Relaxed surfaces of AlPoI (P21/c)

Miller indices refer to the conventional cell with roughly a = 8.0 Å, b = 7.6 Å, c = 8.2 Å, beta = 117.0°. A slab's termination, or an adsorbate's site, needn't be the most stable one. Unless it was free, the lattice is the bulk crystal's, which may come from another functional.

A (101) slab (12 Al, 12 I and 12 Po atoms), relaxed in r2SCAN+rVV10:
36
Lattice="7.4755 0 0 0 13.9529 0 0 0 31.0289" pbc="T T F"
I 4.883 1.635 7.043
Po 1.234 2.179 8.792
Al 6.262 1.263 9.096
I 6.368 12.452 9.366
Po 2.539 12.261 10.862
Al 2.278 1.106 10.966
I 4.808 8.848 11.441
Po 4.933 1.822 11.465
Al 5.047 13.056 11.569
Po 1.151 8.772 13.021
I 1.162 1.671 13.192
Al 1.434 11.517 13.249
I 6.428 5.308 13.548
Al 6.026 9.505 13.557
Po 6.312 12.248 13.839
Po 2.578 5.273 15.097
I 2.689 12.166 15.345
Al 2.293 8.01 15.397
Al 5.182 6 15.632
I 4.786 1.844 15.684
Po 4.898 8.737 15.932
Po 1.163 1.761 17.19
Al 1.45 4.505 17.472
I 1.048 8.702 17.481
Al 6.042 2.493 17.78
I 6.314 12.339 17.836
Po 6.324 5.238 18.008
Al 2.429 0.953 19.459
I 2.668 5.162 19.588
Po 2.542 12.188 19.564
Al 5.198 12.904 20.062
Po 4.936 1.749 20.167
I 1.107 1.558 21.663
Al 1.213 12.747 21.933
Po 6.241 11.831 22.237
I 2.592 12.375 23.985

A (111) slab (12 Al, 12 I and 12 Po atoms), relaxed in r2SCAN+rVV10:
36
Lattice="11.0716 0 0 -2.3155 10.8634 0 0 0 27.7755" pbc="T T F"
I 9.099 8.648 7.562
I 0.789 5.427 8.51
Al -0.001 7.702 9.162
Po 1.895 9.686 9.238
Po 5.565 6.747 9.353
Al 7.493 8.505 9.805
I 1.056 1.357 9.991
Po 6.025 10.792 10.343
Al 4.19 8.693 10.554
I 5.26 2.434 10.871
Al -0.034 10.322 11.127
Po -1.443 7.927 11.458
Al 8.848 0.517 12.996
Po 10.254 2.908 12.996
I 3.507 8.264 12.961
Al 4.695 1.998 13.296
I 7.063 5.37 13.464
Po 0.596 10.792 13.743
Po 3.112 4.14 14.032
I 7.718 9.562 14.311
Al 1.329 2.07 14.479
Po 6.842 1.16 14.78
Al 8.248 3.552 14.78
I 0.202 6.668 14.815
Po 5.152 7.005 16.317
Al 3.743 4.61 16.649
I 0.764 1.635 16.904
Al -0.482 6.239 17.222
Po 8.755 4.139 17.433
I 4.968 2.711 17.784
Al 7.287 6.426 17.971
Po 9.216 8.185 18.422
Po 1.814 5.245 18.537
Al 3.71 7.23 18.613
I 2.92 9.504 19.266
I 5.681 6.284 20.214
